Relaxed structures from a DFT study of these cases:
- an O vacancy with added H near the interface of amorphous Al2O3 on amorphous SiO2
- an O vacancy near the interface of amorphous Al2O3 on amorphous SiO2

They can include metastable forms and reference structures, such as a clean host or a free molecule. Learned potentials proposed many of the starting structures, and made any amorphous part.

A periodic cell (Al52O148Si35), relaxed in r2SCAN:
235
Lattice="11 0 0 0 11 0 0 0 24.3453" pbc="T T T"
O 7.391 1.385 0.083
O 1.207 2.119 0.137
Al 2.793 2.883 0.081
Si 7.091 7.492 0.229
Al 5.68 0.99 0.308
Si 8.814 5.187 0.325
O 3.933 8.96 0.331
O 3.114 6.195 0.378
O 4.417 2.197 0.533
Al 10.732 3.008 0.582
Al 5.95 4.984 0.692
O 2.386 10.814 0.694
Al 0.66 0.531 0.821
O 9.945 1.436 0.816
O 8.178 8.379 1.032
O 7.609 4.37 1.099
Al 9.902 7.717 1.081
O 6.115 6.709 1.335
O 1.665 8.29 1.549
O 9.482 6.04 1.564
Al 3.845 10.342 1.566
O 2.789 3.57 1.728
O 5.341 0.203 1.891
Al 2.466 6.67 1.903
Al 8.575 1.267 1.954
O 5.431 4.201 2.142
O 10.993 3.72 2.173
Al 4.314 2.887 2.276
O 7.802 10.748 2.508
O 0.55 10.968 2.534
O 10.045 8.543 2.582
O 7.13 2.221 2.783
O 1.23 5.727 2.772
Al 8.252 9.079 2.83
Al 10.37 5.24 2.881
Al 1.434 9.48 2.877
Al 1.608 3.812 2.996
Al 7.1 4.06 2.951
Al 5.667 6.841 3.127
O 3.162 9.997 3.138
O 3.811 6.709 3.231
Al 6.426 0.644 3.433
O 9.596 1.625 3.363
O 6.793 8.183 3.584
O 8.786 4.204 3.679
O 4.38 2.128 3.818
O 1.576 2.168 3.79
Al 0.175 1.158 3.917
O 6.439 5.484 4.008
O 9.945 6.31 4.19
O 1.023 8.591 4.288
O 2.574 4.218 4.419
Al 10.331 8.015 4.426
O 8.883 9.12 4.579
Al 3.061 5.852 4.749
O 5.509 10.787 4.71
Al 8.853 2.493 4.756
Al 3.76 10.416 4.764
O 7.845 0.883 5.041
Al 3.019 2.453 4.976
O 10.936 0.01 5.294
Al 8.888 5.249 5.268
O 2.72 0.627 5.536
O 10.464 2.676 5.514
Al 7.337 8.277 5.457
O 3.276 8.912 5.598
Al 9.096 10.687 5.697
O 4.385 5.418 5.75
O 8.03 3.637 5.916
Al 6.11 5.861 5.852
O 7.867 6.572 5.897
O 1.995 6.59 6.027
Al 1.468 8.318 6.002
O 5.709 7.637 6.062
O 10.645 7.95 6.215
Al 6.441 0.14 6.312
Al 1.287 0.178 6.492
O 7.687 9.735 6.499
O 10.076 5.238 6.609
O 3.343 2.966 6.747
Al 4.424 8.578 6.855
Al 10.657 3.599 6.979
O 6.232 1.655 7.089
O 6.067 4.672 7.217
O 5.358 10.022 7.199
O 9.284 0.368 7.338
Al 6.983 3.156 7.268
Al 4.294 4.442 7.312
O 1.515 9.615 7.321
Al 9.959 6.84 7.481
O 1.234 4.112 7.638
Al 1.762 5.793 7.632
O 1.082 1.38 7.768
Al 2.269 2.758 8.243
O 3.428 5.806 8.211
O 8.831 8.025 8.261
O 9.864 2.859 8.412
O 0.503 6.768 8.422
Al 8.851 9.838 8.376
O 3.79 8.76 8.533
Al 10.465 0.923 8.598
O 8.816 5.602 8.911
Al 5.611 9.495 8.891
Al 2.192 9.47 8.997
O 7.234 3.321 9.077
O 4.205 3.666 9.073
O 10.396 10.203 9.123
Al 7.804 7.034 9.265
O 7.328 10.134 9.287
Al 8.856 3.928 9.381
O 6.16 7.798 9.431
O 5.069 0.002 9.729
O 1.911 2.747 10.015
Al 5.737 3.629 9.995
Al 3.726 5.407 10.003
O 2.375 10.912 10.024
O 1.841 5.438 10.239
Al 0.718 6.851 10.175
O 1.828 8.243 10.325
Al 6.704 0.346 10.434
O 10.822 1.301 10.388
O 5.583 5.301 10.465
O 8.177 1.225 10.632
Al 1.596 1.274 10.942
O 3.992 6.939 11.014
O 7.773 6.867 11.022
Al 5.857 6.985 11.129
O 10.334 7.352 11.062
Al 3.981 10.811 11.089
O 9.442 3.484 11.168
Si 9.525 1.695 11.254
Al 1.671 3.988 11.349
O 5.859 2.569 11.382
Si 2.908 8 11.591
O 3.356 4.085 11.896
O 3.65 9.341 11.918
Si 9.057 7.166 11.992
O 5.866 10.896 11.952
O 3.112 1.003 12.095
O 0.978 2.382 12.396
O 0.848 5.005 12.533
Si 9.118 4.274 12.705
O 6.034 7.726 12.744
O 9.735 1.252 12.782
O 7.569 3.984 12.833
O 9.298 5.826 12.846
O 2.059 7.347 12.791
Si 6.324 2.984 12.885
O 8.594 8.299 13.051
Si 6.079 0.184 13.53
Si 3.637 3.971 13.494
Si 10.822 2.205 13.558
Si 1.579 5.987 13.56
Si 3.229 1.034 13.735
O 6.787 1.64 13.677
O 5.233 3.866 13.695
O 10.007 3.564 13.822
Si 7.1 8.371 13.76
O 4.614 0.364 14.194
O 3.077 2.584 14.175
O 2.891 5.226 14.209
O 6.879 9.95 14.152
O 2.077 0.114 14.392
O 0.553 6.449 14.709
O 0.14 1.642 15.013
O 7.117 7.651 15.225
Si 1.112 0.508 15.626
O 0.291 10.243 16.138
Si 0.003 6.445 16.207
O 9.84 5.338 16.472
O 10.365 7.891 16.568
O 1.967 1.13 16.827
Si 6.922 7.766 16.825
O 1.242 6.143 17.19
O 5.443 7.265 17.249
O 7.164 9.337 17.302
Si 10.738 9.274 17.302
O 8.127 1.121 17.639
O 1.98 3.627 17.587
O 7.822 6.628 17.554
Si 8.887 5.447 17.788
O 3.241 8.298 17.922
Si 2.101 2.109 18.086
O 8.268 3.934 18.057
O 9.509 9.959 18.064
Si 8.008 10.509 18.089
Si 1.982 5.129 18.187
O 3.5 5.674 18.322
Si 4.276 7.11 18.326
O 0.788 9.024 18.484
Si 8.117 2.424 18.668
O 3.544 1.865 18.789
O 9.811 6.038 18.998
Si 2.279 8.971 19.023
O 0.988 1.685 19.215
O 2.796 10.443 19.369
O 6.728 2.21 19.506
O 1.15 5.027 19.588
O 7.402 10.636 19.599
O 9.277 2.244 19.82
O 4.767 7.33 19.876
Si 3.543 0.734 19.952
Si 10.759 5.578 20.227
Si 6.538 0.808 20.321
O 2.351 8.047 20.349
O 5.012 0.354 20.376
Si 1.058 1.398 20.821
O 9.762 4.558 20.994
Si 3.718 7.597 21.108
O 2.637 1.285 21.203
Si 9.743 2.988 21.194
O 0.324 0.054 21.337
O 0.196 6.582 21.386
O 0.265 2.576 21.575
O 6.912 0.98 21.868
O 3.509 6.303 22.018
O 10.232 8.845 21.988
O 4.271 8.852 21.985
O 8.782 2.598 22.432
Si 0.222 7.676 22.542
Si 10.492 10.326 22.512
O 9.085 0.008 22.855
Si 8.075 1.244 22.931
O 1.687 8.246 22.912
O 2.761 4.061 23.199
Si 3.596 5.422 23.374
Si 4.925 9.261 23.38
O 6.266 8.361 23.549
O 5.191 10.818 23.509
O 5.17 5.028 23.561
O 7.901 6.272 23.836
O 9.91 4.25 24.044
O 10.581 7.229 23.955
O 0.292 10.234 23.964
Al 2.01 9.164 24.326
